Relaxed point defects in SbIn6As4Te2K (P-4m2)

Each is one defect in a periodic cell, named by the atoms that it adds and removes. Nearby atoms may have rearranged, and its site needn't be the most stable one. Unless it was free, the lattice is the bulk crystal's, which may come from another functional.

One interstitial In atom (As20In31K5Sb5Te10, charge +3), loosely relaxed in r2SCAN:
71
Lattice="8.7751 -4.3875 0 4.3875 8.7751 0 4.3875 0 23.1186" pbc="T T T"
In 2.203 0.026 1.64
In 6.569 -0.029 1.635
In 10.958 0.027 1.634
In 10.984 4.359 1.634
In 6.583 4.387 1.651
As 6.587 -2.228 3.151
As 2.182 2.227 3.151
As 6.558 2.168 3.151
As 10.967 2.194 3.206
As 6.598 6.605 3.154
In 8.771 -2.194 4.595
In 8.735 2.211 4.6
In 4.36 2.273 4.601
In 8.796 6.503 4.602
In 4.421 6.564 4.605
As 4.384 0.001 5.984
As 8.671 4.334 6.166
As 4.488 4.439 6.169
As 8.779 -0.046 6.293
As 13.157 4.436 6.294
In 2.365 -0.223 7.602
In 6.407 0.227 7.597
In 11.129 0.221 7.636
In 10.803 4.167 7.633
In 6.58 4.387 7.794
In 8.77 -2.192 8.115
Te 6.292 -2.182 9.335
Te 11.243 -2.206 9.338
Te 6.432 2.194 9.554
Te 10.967 2.196 9.589
Te 6.726 6.581 9.552
K 13.179 0.05 11.9
K 8.741 0.06 11.887
K 8.764 4.345 11.896
K 13.195 4.333 11.881
K 4.394 -0.001 11.978
Te 10.963 -2.173 13.635
Te 10.982 6.563 13.642
Te 6.577 2.202 13.684
Te 10.966 2.195 13.676
Te 6.586 6.576 13.679
In 8.78 -2.191 15.43
In 4.369 2.202 15.442
In 8.792 6.575 15.439
In 8.773 2.195 15.457
In 13.163 2.197 15.451
As 4.388 0 16.899
As 8.772 -0.005 16.91
As 13.156 0.002 16.913
As 8.774 4.391 16.914
As 13.17 4.395 16.906
In 6.578 0.001 18.386
In 10.965 0.002 18.393
In 6.576 4.391 18.392
In 10.974 4.388 18.381
In 15.363 4.385 18.39
As 10.973 -2.194 19.876
As 6.581 2.195 19.875
As 10.966 2.2 19.872
As 15.356 2.195 19.885
As 10.975 6.577 19.869
In 8.776 -2.194 21.35
In 8.775 2.199 21.35
In 8.786 6.571 21.348
In 13.165 -2.192 21.357
In 13.152 2.204 21.353
Sb 4.4 -0.009 23.07
Sb 8.773 0.002 23.066
Sb 13.153 0.008 23.076
Sb 8.776 4.385 23.085
Sb 13.165 4.394 23.085

One interstitial In atom (As20In31K5Sb5Te10, charge +1), relaxed in r2SCAN:
71
Lattice="8.7751 -4.3875 0 4.3875 8.7751 0 4.3875 0 23.1186" pbc="T T T"
In 2.19 0.049 1.664
In 6.585 -0.004 1.676
In 10.968 0.035 1.704
In 6.573 4.439 1.67
In 10.985 4.389 1.671
As 6.565 2.218 3.123
As 6.621 -2.202 3.176
As 2.159 2.223 3.188
As 10.993 2.229 3.208
As 6.552 6.644 3.17
In 8.748 2.176 4.601
In 4.379 2.295 4.604
In 8.781 6.608 4.577
In 8.772 -2.198 4.734
In 4.403 6.671 4.732
As 4.506 0.06 6.017
As 8.625 4.397 6.037
As 8.784 0.035 6.154
As 4.401 4.445 6.152
As 13.166 4.441 6.336
In 10.719 4.378 7.543
In 2.44 -0.012 7.57
In 6.603 0.121 7.624
In 10.983 0.096 7.597
In 6.552 4.398 7.69
Te 6.305 -2.114 9.292
Te 11.19 -2.112 9.333
Te 10.891 2.242 9.405
Te 6.633 6.616 9.405
Te 6.609 2.226 9.475
In 13.137 4.768 9.628
K 8.762 -0.081 11.471
K 4.423 4.433 11.552
K 4.304 0.008 11.677
K 8.84 4.332 11.66
K 13.166 4.282 12.783
Te 6.58 2.164 13.62
Te 10.998 -2.125 13.67
Te 10.921 2.028 13.709
Te 6.625 6.402 13.711
Te 10.946 6.66 13.668
In 8.777 -2.109 15.446
In 4.421 2.164 15.414
In 8.721 2.181 15.435
In 13.159 2.053 15.475
In 8.795 6.557 15.471
As 13.162 4.37 16.824
As 4.381 -0.011 16.915
As 8.783 4.362 16.924
As 13.172 -0.082 16.97
As 8.755 0.024 16.963
In 6.553 -0.01 18.43
In 10.962 -0.009 18.43
In 6.605 4.376 18.432
In 11.001 4.366 18.368
In 15.328 4.385 18.364
As 10.959 -2.212 19.885
As 6.588 2.184 19.912
As 10.984 2.197 19.89
As 15.349 2.205 19.878
As 10.971 6.551 19.875
In 8.77 -2.195 21.376
In 13.156 -2.184 21.384
In 8.792 2.194 21.391
In 13.167 2.203 21.391
In 8.774 6.575 21.363
Sb 4.392 -0.001 23.071
Sb 8.78 -0.006 23.091
Sb 13.171 0.012 23.098
Sb 8.762 4.396 23.093
Sb 13.166 4.401 23.101

One interstitial In atom (As20In31K5Sb5Te10, charge +2, atomic moments summing to 0.6 μB), relaxed in r2SCAN:
71
Lattice="8.7751 -4.3875 0 4.3875 8.7751 0 4.3875 0 23.1186" pbc="T T T"
In 2.199 0.015 1.65
In 6.574 -0.018 1.651
In 10.96 0.031 1.658
In 6.582 4.387 1.668
In 10.979 4.356 1.658
As 6.596 -2.219 3.157
As 2.175 2.218 3.155
As 6.563 2.174 3.162
As 10.968 2.194 3.218
As 6.595 6.6 3.162
In 8.774 -2.193 4.635
In 4.36 2.246 4.613
In 8.741 2.186 4.649
In 8.798 6.528 4.612
In 4.419 6.592 4.652
As 4.387 -0.001 6.035
As 4.483 4.412 6.157
As 8.677 4.362 6.157
As 8.782 -0.032 6.28
As 13.155 4.422 6.283
In 2.342 -0.188 7.636
In 6.433 0.189 7.633
In 11.13 0.167 7.646
In 10.803 4.222 7.646
In 6.579 4.388 7.769
In 8.772 -2.193 8.184
Te 6.218 -2.176 9.411
Te 11.326 -2.21 9.409
Te 6.538 2.204 9.547
Te 6.622 6.571 9.547
Te 10.967 2.194 9.558
K 13.178 0.048 11.82
K 8.756 0.051 11.814
K 8.752 4.345 11.818
K 13.184 4.338 11.808
K 4.387 0 11.898
Te 10.963 -2.177 13.634
Te 10.979 6.569 13.636
Te 6.58 2.199 13.67
Te 10.965 2.194 13.666
Te 6.582 6.575 13.666
In 8.777 -2.191 15.418
In 4.374 2.201 15.427
In 8.773 2.194 15.441
In 13.162 2.196 15.436
In 8.787 6.577 15.424
As 4.389 0.001 16.89
As 8.773 -0.004 16.902
As 13.156 0.001 16.904
As 8.773 4.391 16.903
As 13.168 4.394 16.897
In 6.579 0.002 18.384
In 10.965 0 18.39
In 6.577 4.389 18.386
In 10.972 4.389 18.377
In 15.362 4.385 18.383
As 10.973 -2.196 19.874
As 6.581 2.195 19.873
As 10.966 2.2 19.869
As 15.356 2.195 19.875
As 10.973 6.578 19.867
In 8.777 -2.196 21.358
In 13.164 -2.189 21.365
In 8.775 2.202 21.358
In 13.156 2.204 21.356
In 8.783 6.574 21.353
Sb 4.391 -0.007 23.074
Sb 8.775 0.002 23.07
Sb 13.157 0.011 23.079
Sb 8.774 4.39 23.089
Sb 13.165 4.39 23.089

Te in place of one K atom (As20In30K4Sb5Te11, charge +1), relaxed in r2SCAN:
70
Lattice="8.7751 -4.3875 0 4.3875 8.7751 0 4.3875 0 23.1186" pbc="T T T"
Sb 0.026 0.002 0.007
Sb 4.419 -0.002 0.003
Sb 8.801 -0.001 0.003
Sb 4.415 4.379 0.001
Sb 8.804 4.4 0.005
In 2.22 -0.004 1.727
In 6.607 0.002 1.731
In 10.993 -0.005 1.727
In 6.603 4.384 1.729
In 10.993 4.394 1.735
As 6.593 -2.185 3.229
As 2.204 2.187 3.224
As 6.593 2.192 3.228
As 10.972 2.191 3.216
As 6.592 6.579 3.222
In 8.784 -2.182 4.729
In 4.394 2.178 4.725
In 8.783 2.191 4.729
In 4.388 6.588 4.711
In 8.78 6.571 4.725
As 4.379 -0.018 6.223
As 8.81 0.008 6.234
As 4.409 4.39 6.187
As 8.812 4.38 6.223
As 13.149 4.394 6.209
In 2.166 0.024 7.699
In 6.591 -0.033 7.685
In 11.028 -0.005 7.715
In 6.598 4.395 7.671
In 10.99 4.387 7.748
Te 6.429 2.167 9.42
Te 6.367 6.586 9.407
Te 6.412 -2.204 9.521
Te 10.819 -2.174 9.458
Te 10.829 2.202 9.526
K 8.66 -0.087 11.313
K 8.285 4.378 11.266
K 4.089 0.043 11.351
K 13.089 0.047 11.354
Te 11.536 4.355 12.147
Te 11.044 -2.044 13.621
Te 6.624 2.056 13.605
Te 6.638 6.629 13.582
Te 11.07 2.024 13.706
Te 11.085 6.694 13.713
In 4.435 2.2 15.392
In 8.712 2.198 15.445
In 8.711 6.545 15.422
In 8.974 -2.198 15.469
In 13.359 2.183 15.459
As 4.448 -0.008 16.869
As 8.846 0.007 16.923
As 13.246 -0.017 16.912
As 8.832 4.379 16.911
As 13.234 4.381 16.913
In 6.624 -0.008 18.403
In 11.049 0.016 18.419
In 6.638 4.379 18.439
In 11.033 4.386 18.417
In 15.438 4.379 18.414
As 11.025 -2.193 19.887
As 6.629 2.179 19.902
As 11.027 2.201 19.907
As 15.413 2.193 19.908
As 11.015 6.579 19.894
In 8.828 -2.189 21.4
In 13.208 -2.194 21.413
In 8.823 2.187 21.411
In 13.218 2.202 21.423
In 8.824 6.579 21.421

Te in place of one K atom (As20In30K4Sb5Te11, charge -1), loosely relaxed in r2SCAN:
70
Lattice="8.7751 -4.3875 0 4.3875 8.7751 0 4.3875 0 23.1186" pbc="T T T"
Sb 0.009 0.002 0
Sb 4.374 -0.006 0.02
Sb 8.763 4.382 0.002
In 6.569 -0.003 1.739
In 10.941 -0.005 1.696
In 6.555 4.37 1.715
In 10.969 4.359 1.705
In 2.178 -0.03 1.752
As 6.568 -2.226 3.204
As 2.136 2.197 3.201
As 6.549 2.196 3.238
As 10.951 2.172 3.213
As 6.529 6.537 3.243
In 8.738 -2.222 4.739
In 4.315 2.235 4.7
In 8.763 2.193 4.719
In 8.759 6.498 4.69
In 4.33 6.531 4.773
As 4.279 -0.024 6.072
As 8.649 -0.006 6.185
As 8.807 4.348 6.239
As 13.115 4.362 6.249
As 4.299 4.348 6.293
In 6.39 0.043 7.616
In 2.181 -0.188 7.669
In 10.78 -0.004 7.741
In 6.59 4.35 7.698
In 10.978 4.388 7.834
Te 6.535 -2.051 9.383
Te 6.429 2.167 9.445
Te 11.132 -2.378 9.508
Te 10.908 2.136 9.529
Te 6.563 6.464 9.467
Te 13.636 5.051 10.955
K 8.857 4.37 11.548
K 4.275 -0.097 11.694
K 8.743 -0.141 11.658
K 13.189 0.149 11.71
Te 11.099 -2.217 13.697
Te 6.62 2.182 13.65
Te 10.985 2.212 13.664
Te 10.974 6.512 13.654
Te 6.632 6.58 13.692
In 8.825 -2.219 15.339
In 8.806 2.192 15.41
In 13.192 2.24 15.392
In 8.821 6.589 15.425
In 4.441 2.271 15.456
As 4.434 0.024 16.91
As 8.798 -0.027 16.874
As 13.213 0.069 16.942
As 8.802 4.387 16.919
As 13.193 4.411 16.911
In 6.616 -0.01 18.383
In 10.987 0 18.371
In 6.622 4.408 18.417
In 10.993 4.386 18.39
In 15.399 4.399 18.379
As 10.986 -2.187 19.893
As 6.603 2.19 19.889
As 10.974 2.187 19.888
As 15.383 2.217 19.905
As 10.997 6.578 19.899
In 8.797 -2.193 21.402
In 13.181 -2.191 21.388
In 8.785 2.183 21.395
In 13.17 2.201 21.378
In 8.801 6.59 21.394
Sb 13.138 0.01 23.105
Sb 8.761 4.383 23.104

Te in place of one K atom (As20In30K4Sb5Te11, charge -3), relaxed in r2SCAN:
70
Lattice="8.7751 -4.3875 0 4.3875 8.7751 0 4.3875 0 23.1186" pbc="T T T"
Sb 13.135 4.39 0.013
In 2.169 0.016 1.745
In 6.554 0.011 1.727
In 10.948 0.001 1.729
In 6.556 4.382 1.737
In 10.927 4.376 1.737
As 6.532 -2.191 3.21
As 2.161 2.21 3.235
As 6.555 2.195 3.241
As 10.949 2.185 3.23
As 6.576 6.587 3.22
In 8.722 -2.166 4.725
In 4.384 6.566 4.73
In 4.359 2.208 4.774
In 8.755 2.208 4.77
In 8.752 6.588 4.773
As 8.657 0.002 6.21
As 4.429 4.404 6.227
As 13.133 4.396 6.187
As 4.301 0.01 6.255
As 8.787 4.397 6.257
In 10.921 0.023 7.609
In 6.475 -0.069 7.817
In 2.096 0.046 7.777
In 10.995 4.372 7.765
In 6.611 4.512 7.842
Te 10.976 -2.085 9.401
Te 10.983 2.122 9.403
Te 6.581 2.201 9.496
Te 6.728 -2.254 9.569
Te 6.352 6.713 9.625
Te 13.171 4.323 11.444
K 4.258 0.033 11.482
K 8.926 4.364 11.466
K 8.832 -0.17 11.607
K 13.139 0.16 11.631
Te 11.016 -2.27 13.646
Te 6.587 2.181 13.635
Te 10.934 2.277 13.633
Te 10.96 6.504 13.633
Te 6.619 6.647 13.653
In 8.776 -2.281 15.336
In 13.168 2.237 15.332
In 8.802 2.104 15.389
In 4.386 2.227 15.395
In 8.79 6.542 15.386
As 8.751 -0.093 16.886
As 4.398 -0.002 16.884
As 13.173 0.048 16.88
As 8.759 4.333 16.893
As 13.157 4.367 16.922
In 10.962 -0.017 18.343
In 6.569 -0.027 18.379
In 6.58 4.393 18.377
In 10.934 4.364 18.378
In 15.381 4.388 18.369
As 10.956 -2.19 19.887
As 6.564 2.184 19.878
As 10.947 2.164 19.88
As 15.351 2.198 19.893
As 10.946 6.557 19.897
In 8.758 -2.198 21.387
In 13.148 -2.2 21.389
In 8.754 2.188 21.383
In 13.14 2.182 21.374
In 8.757 6.582 21.408
Sb 8.743 0.002 23.115
Sb 13.142 0 23.112
Sb 8.756 4.378 23.113
Sb 13.131 4.374 23.105

Te in place of one K atom (As20In30K4Sb5Te11, charge -2, atomic moments summing to 0.6 μB), relaxed in r2SCAN:
70
Lattice="8.7751 -4.3875 0 4.3875 8.7751 0 4.3875 0 23.1186" pbc="T T T"
Sb 8.765 -0.008 0.002
Sb 13.14 4.38 0.003
In 2.176 0.009 1.726
In 6.566 0.012 1.722
In 10.959 -0.002 1.724
In 6.563 4.391 1.731
In 10.943 4.385 1.726
As 6.547 -2.188 3.208
As 2.167 2.2 3.22
As 6.561 2.199 3.225
As 10.964 2.191 3.215
As 6.578 6.592 3.217
In 8.737 -2.183 4.719
In 4.363 2.204 4.741
In 8.765 2.205 4.732
In 4.385 6.585 4.728
In 8.759 6.59 4.755
As 4.321 0.02 6.231
As 8.708 0.007 6.185
As 4.421 4.4 6.191
As 8.808 4.389 6.221
As 13.147 4.401 6.21
In 10.952 0.017 7.622
In 6.517 0.02 7.735
In 2.131 0.061 7.779
In 10.992 4.411 7.768
In 6.615 4.472 7.755
Te 10.938 -2.083 9.427
Te 10.936 2.148 9.398
Te 6.562 -2.142 9.483
Te 6.571 2.223 9.477
Te 6.44 6.654 9.552
Te 13.278 4.036 11.375
K 4.172 0.061 11.524
K 8.941 4.393 11.536
K 8.758 -0.164 11.571
K 13.124 0.209 11.621
Te 10.999 -2.207 13.673
Te 6.57 2.201 13.651
Te 10.895 2.25 13.672
Te 6.636 6.647 13.683
Te 10.938 6.564 13.674
In 13.154 2.218 15.33
In 8.763 -2.252 15.364
In 8.765 2.104 15.429
In 4.388 2.198 15.417
In 8.768 6.514 15.441
As 8.74 -0.081 16.93
As 4.388 -0.015 16.912
As 13.164 0.03 16.888
As 8.77 4.317 16.939
As 13.149 4.363 16.907
In 6.557 -0.024 18.41
In 10.963 -0.019 18.365
In 6.569 4.388 18.388
In 10.956 4.355 18.399
In 15.356 4.383 18.378
As 10.959 -2.202 19.893
As 6.563 2.189 19.896
As 10.965 2.16 19.898
As 15.345 2.193 19.897
As 10.951 6.553 19.907
In 8.764 -2.199 21.395
In 13.148 -2.204 21.398
In 8.763 2.185 21.384
In 13.153 2.18 21.396
In 8.757 6.57 21.404
Sb 8.757 0 23.115
Sb 8.763 4.374 23.116
Sb 13.142 4.378 23.113

Te in place of one In atom (As20In29K5Sb5Te11, charge +1), relaxed in r2SCAN:
70
Lattice="8.7751 -4.3875 0 4.3875 8.7751 0 4.3875 0 23.1186" pbc="T T T"
Sb -0.001 0 0.001
Sb 8.779 0.055 0.004
Sb 4.376 4.328 0.005
Sb 4.39 0.046 0.087
Sb 8.772 4.343 0.086
In 2.135 -0.021 1.792
In 6.638 -0.027 1.788
In 10.964 -0.002 1.751
In 6.521 4.409 1.786
In 11.026 4.404 1.791
As 6.578 2.192 3.248
As 6.582 -2.196 3.287
As 2.186 2.193 3.252
As 10.967 2.191 3.252
As 6.57 6.578 3.287
In 8.784 -2.195 4.785
In 4.383 2.192 4.763
In 8.772 2.195 4.766
In 4.366 6.579 4.784
In 8.769 6.579 4.787
As 4.386 0.004 6.253
As 8.778 0.004 6.254
As 4.383 4.38 6.254
As 8.775 4.381 6.256
As 13.161 4.386 6.262
In 6.581 0.001 7.748
In 6.578 4.385 7.75
In 2.194 -0.003 7.754
In 10.968 -0.004 7.755
In 10.968 4.389 7.758
Te 6.579 -2.189 9.503
Te 10.967 -2.197 9.501
Te 6.58 2.192 9.5
Te 10.974 2.192 9.502
Te 6.581 6.577 9.499
K 8.777 0.005 11.547
K 8.78 4.384 11.546
K 13.165 4.386 11.545
K 4.391 0.001 11.553
K 4.39 4.392 11.55
Te 10.961 -2.183 13.606
Te 6.584 2.187 13.602
Te 10.969 2.195 13.629
Te 6.581 6.592 13.6
Te 10.981 6.571 13.609
In 4.386 2.205 15.341
In 8.778 6.572 15.34
In 8.778 -2.192 15.366
In 8.766 2.177 15.365
In 13.174 2.216 15.362
As 4.388 0.001 16.824
As 13.187 0.01 16.84
As 8.75 4.382 16.844
As 8.77 -0.012 16.883
As 13.167 4.403 16.882
In 6.553 0.012 18.338
In 10.998 0.015 18.314
In 10.941 4.376 18.317
In 15.385 4.376 18.336
In 6.58 4.389 18.356
As 11.204 -2.184 19.801
As 10.968 2.194 19.836
As 10.735 6.573 19.805
As 6.625 2.191 19.855
As 15.312 2.199 19.857
Te 8.777 -2.193 21.335
In 8.802 2.169 21.333
In 13.132 2.218 21.335
In 13.277 -2.167 21.427
In 8.657 6.551 21.43

Sb in place of one K atom (As20In30K4Sb6Te10, charge +2), relaxed in r2SCAN:
70
Lattice="8.7751 -4.3875 0 4.3875 8.7751 0 4.3875 0 23.1186" pbc="T T T"
Sb 8.812 0.002 0.002
Sb 8.804 4.391 -0.001
In 2.214 -0.003 1.717
In 6.6 -0.007 1.719
In 11.007 -0.011 1.731
In 6.603 4.374 1.728
In 10.991 4.394 1.735
As 6.601 -2.185 3.243
As 2.222 2.179 3.242
As 6.578 2.178 3.236
As 10.969 2.186 3.226
As 6.585 6.578 3.219
In 8.8 -2.183 4.74
In 8.772 2.174 4.725
In 4.387 6.57 4.719
In 8.774 6.585 4.715
In 4.401 2.162 4.77
As 4.401 4.385 6.239
As 8.759 4.38 6.197
As 13.164 4.382 6.218
As 4.383 -0.044 6.287
As 8.806 0.007 6.281
In 6.609 -0.031 7.75
In 6.593 4.389 7.717
In 10.948 4.373 7.659
In 2.155 -0.007 7.75
In 11.026 -0.021 7.775
Te 10.816 -2.201 9.526
Te 6.475 2.172 9.479
Te 6.428 6.568 9.491
Te 10.818 2.302 9.572
Te 10.761 6.451 9.568
K 8.712 -0.022 11.45
K 4.174 0.044 11.477
K 4.377 4.373 11.5
K 8.455 4.369 11.468
Sb 12.117 4.405 11.848
Te 11.102 2.207 13.535
Te 11.113 6.571 13.546
Te 11.036 -2.087 13.6
Te 6.634 2.097 13.59
Te 6.636 6.625 13.579
In 8.931 -2.205 15.418
In 4.436 2.205 15.369
In 8.761 2.232 15.386
In 13.306 2.218 15.423
In 8.755 6.537 15.378
As 4.474 -0.013 16.829
As 8.859 0.019 16.849
As 13.23 0.002 16.866
As 8.852 4.386 16.889
As 13.236 4.396 16.902
In 6.651 0.012 18.36
In 11.039 0.009 18.384
In 6.63 4.391 18.392
In 11.045 4.396 18.412
In 15.455 4.378 18.379
As 11.033 -2.196 19.864
As 6.634 2.192 19.873
As 11.028 2.192 19.886
As 15.421 2.194 19.883
As 11.025 6.6 19.874
In 8.833 -2.199 21.38
In 13.214 -2.183 21.391
In 8.824 2.186 21.389
In 13.224 2.198 21.399
In 8.831 6.589 21.401
Sb 4.408 0.012 23.116
Sb 8.803 -0.011 23.106
Sb 8.807 4.381 23.108

Sb in place of one K atom (As20In30K4Sb6Te10, charge -2), loosely relaxed in r2SCAN:
70
Lattice="8.7751 -4.3875 0 4.3875 8.7751 0 4.3875 0 23.1186" pbc="T T T"
Sb 4.356 -0.003 0.007
Sb 13.158 4.386 0.011
In 6.551 0 1.734
In 10.945 -0.012 1.687
In 6.563 4.358 1.727
In 10.947 4.36 1.723
In 2.175 -0.019 1.764
As 6.553 -2.211 3.211
As 2.163 2.207 3.211
As 10.953 2.158 3.211
As 6.548 6.541 3.241
As 6.542 2.185 3.252
In 8.751 -2.163 4.735
In 8.763 2.14 4.732
In 8.756 6.553 4.728
In 4.321 2.257 4.762
In 4.347 6.483 4.769
As 4.254 0.009 6.157
As 8.794 4.346 6.215
As 13.132 4.363 6.161
As 8.743 -0.005 6.255
As 4.267 4.359 6.357
In 6.459 0.013 7.625
In 2.113 -0.141 7.721
In 6.578 4.353 7.692
In 10.987 4.453 7.714
In 10.808 0.235 8.062
Te 6.618 -2.097 9.406
Te 6.552 2.164 9.46
Te 6.65 6.464 9.487
Te 10.817 -2.468 9.646
Te 11.4 2.626 9.796
Sb 13.31 4.845 11.352
K 4.34 -0.091 11.549
K 8.813 4.358 11.513
K 8.822 -0.026 11.566
K 4.448 4.442 11.636
Te 11.132 6.374 13.415
Te 11.043 -2.232 13.622
Te 6.608 2.129 13.638
Te 6.617 6.585 13.647
Te 10.962 2.177 13.681
In 8.802 -2.236 15.322
In 8.942 6.589 15.261
In 4.408 2.208 15.415
In 8.785 2.181 15.425
In 13.2 2.217 15.374
As 8.765 -0.052 16.867
As 4.403 -0.022 16.865
As 13.19 0.027 16.895
As 8.773 4.416 16.857
As 13.175 4.392 16.895
In 6.572 -0.014 18.367
In 10.972 -0.014 18.352
In 6.607 4.389 18.378
In 10.952 4.381 18.355
In 15.389 4.391 18.365
As 10.973 -2.192 19.886
As 6.583 2.182 19.877
As 10.959 2.183 19.862
As 15.368 2.198 19.882
As 10.973 6.57 19.883
In 8.778 -2.188 21.387
In 13.166 -2.198 21.391
In 8.772 2.18 21.38
In 13.156 2.197 21.362
In 8.781 6.588 21.393
Sb 13.129 0.008 23.101
Sb 8.767 4.379 23.098
Sb 13.142 4.379 23.104

Sb in place of one K atom (As20In30K4Sb6Te10, charge +1, atomic moments summing to 0.5 μB), loosely relaxed in r2SCAN:
70
Lattice="8.7751 -4.3875 0 4.3875 8.7751 0 4.3875 0 23.1186" pbc="T T T"
Sb 0.024 0.005 0.002
Sb 8.805 -0.004 0.001
Sb 8.804 4.391 0.001
In 2.217 -0.006 1.722
In 6.603 -0.002 1.725
In 10.999 -0.009 1.725
In 6.603 4.374 1.729
In 10.991 4.391 1.735
As 6.596 -2.187 3.237
As 2.214 2.182 3.234
As 6.584 2.183 3.239
As 10.973 2.185 3.224
As 6.59 6.575 3.224
In 8.792 -2.186 4.735
In 8.779 2.178 4.732
In 4.39 6.577 4.72
In 8.776 6.578 4.728
In 4.394 2.17 4.755
As 4.404 4.388 6.222
As 8.785 4.377 6.216
As 13.159 4.386 6.22
As 4.376 -0.028 6.261
As 8.806 -0.001 6.26
In 2.158 0.004 7.742
In 6.595 -0.026 7.723
In 6.595 4.388 7.708
In 10.969 4.38 7.708
In 11.019 -0.019 7.751
Te 6.459 -2.255 9.547
Te 10.84 -2.188 9.502
Te 6.486 2.168 9.465
Te 10.873 2.244 9.55
Te 6.427 6.568 9.464
K 4.178 0.03 11.414
K 8.711 -0.049 11.409
K 8.421 4.369 11.392
K 13.128 0.014 11.453
Sb 11.937 4.389 11.908
Te 11.047 -2.114 13.6
Te 6.632 2.113 13.592
Te 11.083 2.163 13.611
Te 6.644 6.622 13.583
Te 11.097 6.607 13.617
In 8.948 -2.2 15.423
In 4.436 2.207 15.37
In 8.752 2.232 15.398
In 13.322 2.211 15.428
In 8.75 6.537 15.39
As 4.472 -0.009 16.839
As 8.861 0.02 16.862
As 13.237 0 16.878
As 8.847 4.387 16.903
As 13.242 4.395 16.904
In 6.65 0.004 18.364
In 11.044 0.014 18.389
In 6.636 4.388 18.404
In 11.047 4.393 18.411
In 15.457 4.381 18.386
As 11.033 -2.192 19.869
As 6.635 2.187 19.877
As 11.031 2.197 19.892
As 15.421 2.196 19.889
As 11.028 6.596 19.878
In 8.836 -2.195 21.39
In 13.216 -2.192 21.396
In 8.826 2.188 21.394
In 13.226 2.195 21.406
In 8.835 6.585 21.404
Sb 8.805 -0.004 23.113
Sb 8.806 4.381 23.111

K in place of one Te atom (As20In30K6Sb5Te9, charge +1), relaxed in r2SCAN:
70
Lattice="8.7751 -4.3875 0 4.3875 8.7751 0 4.3875 0 23.1186" pbc="T T T"
Sb 0.025 -0.002 0.007
Sb 4.356 4.391 0.011
In 2.214 0.025 1.746
In 6.584 -0.005 1.666
In 10.949 4.346 1.656
In 6.599 4.42 1.653
In 10.944 -0.034 1.753
As 6.488 -2.223 3.119
As 6.656 2.215 3.117
As 10.927 2.194 3.201
As 6.611 6.574 3.197
As 2.187 2.187 3.291
In 8.623 -2.221 4.629
In 4.523 2.196 4.634
In 4.383 6.573 4.622
In 8.755 2.235 4.737
In 8.775 6.535 4.741
As 4.448 0.012 6.134
As 8.668 -0.021 6.118
As 4.428 4.395 6.12
As 13.102 4.363 6.119
As 8.762 4.383 6.338
In 10.932 -0.532 7.383
In 2.18 0.577 7.404
In 6.563 -0.002 7.723
In 11.031 4.159 7.748
In 6.494 4.628 7.754
Te 10.916 1.71 9.363
Te 6.623 7.06 9.374
Te 6.963 -2.287 9.481
Te 6.183 2.29 9.489
K 11.155 -2.148 10.315
K 8.785 4.383 11.385
K 12.957 4.147 11.723
K 4.638 4.693 11.733
K 4.623 -0.256 11.773
K 8.56 0.222 11.769
Te 10.974 -2.191 13.591
Te 10.946 2.142 13.663
Te 6.567 2.28 13.66
Te 10.993 6.489 13.671
Te 6.62 6.654 13.678
In 8.792 -2.197 15.422
In 4.382 2.201 15.419
In 8.759 2.215 15.441
In 13.164 2.2 15.422
In 8.802 6.564 15.454
As 4.395 0.007 16.897
As 8.767 -0.001 16.893
As 13.158 0.006 16.899
As 8.779 4.385 16.936
As 13.17 4.39 16.907
In 6.581 0 18.404
In 10.963 0.004 18.391
In 6.573 4.389 18.41
In 10.984 4.385 18.419
In 15.364 4.383 18.401
As 10.975 -2.19 19.877
As 6.581 2.194 19.888
As 10.963 2.185 19.892
As 15.363 2.195 19.894
As 10.963 6.583 19.894
In 8.781 -2.171 21.376
In 13.162 -2.21 21.388
In 8.769 2.209 21.397
In 13.16 2.172 21.383
In 8.774 6.581 21.412
Sb 13.162 4.389 23.049
Sb 8.761 0.017 23.102
Sb 13.179 -0.024 23.099

K in place of one Te atom (As20In30K6Sb5Te9, charge +3), relaxed in r2SCAN:
70
Lattice="8.7751 -4.3875 0 4.3875 8.7751 0 4.3875 0 23.1186" pbc="T T T"
In 2.211 -0.005 1.655
In 6.583 -0.002 1.712
In 10.948 -0.001 1.661
In 6.576 4.386 1.655
In 10.966 4.389 1.658
As 6.598 -2.217 3.208
As 2.186 2.19 3.186
As 6.553 2.216 3.205
As 10.908 2.196 3.175
As 6.628 6.578 3.175
In 4.379 6.588 4.531
In 8.797 -2.195 4.666
In 4.352 2.195 4.661
In 8.725 2.259 4.681
In 8.81 6.514 4.679
As 4.47 -0.024 6.184
As 8.681 0.024 6.186
As 13.092 4.349 6.161
As 4.447 4.428 6.155
As 8.77 4.386 6.325
In 10.954 0.627 7.256
In 6.587 8.144 7.257
In 6.574 -0.001 7.82
In 6.549 4.372 7.8
In 10.988 4.401 7.807
K 10.979 -2.192 9.539
Te 7.038 -2.196 9.553
Te 10.901 2.103 9.573
Te 6.107 2.198 9.55
Te 6.648 6.668 9.571
K 8.773 4.39 11.734
K 4.552 -0.146 11.984
K 8.628 0.148 11.983
K 13.272 0.156 11.973
K 13.063 4.232 11.967
Te 10.973 -2.195 13.441
Te 10.946 2.172 13.691
Te 6.585 2.265 13.689
Te 10.979 6.512 13.69
Te 6.613 6.61 13.694
In 8.821 -2.189 15.386
In 4.351 2.196 15.383
In 8.767 2.219 15.481
In 13.166 2.196 15.455
In 8.795 6.561 15.481
As 4.377 0.018 16.884
As 8.791 -0.012 16.886
As 13.14 -0.017 16.888
As 13.189 4.409 16.887
As 8.778 4.39 16.957
In 6.583 0.003 18.369
In 10.968 0.003 18.403
In 6.556 4.373 18.399
In 11 4.402 18.401
In 15.362 4.388 18.399
As 10.972 -2.194 19.886
As 6.582 2.183 19.884
As 10.982 2.202 19.881
As 15.345 2.188 19.877
As 10.973 6.597 19.878
In 8.778 -2.176 21.373
In 13.162 -2.208 21.377
In 8.783 2.205 21.364
In 13.164 2.192 21.384
In 8.77 6.576 21.353
Sb 8.801 0.017 23.101
Sb 13.141 -0.011 23.1
Sb 8.763 4.395 23.095
Sb 13.16 4.398 23.088
Sb 8.777 8.757 23.097
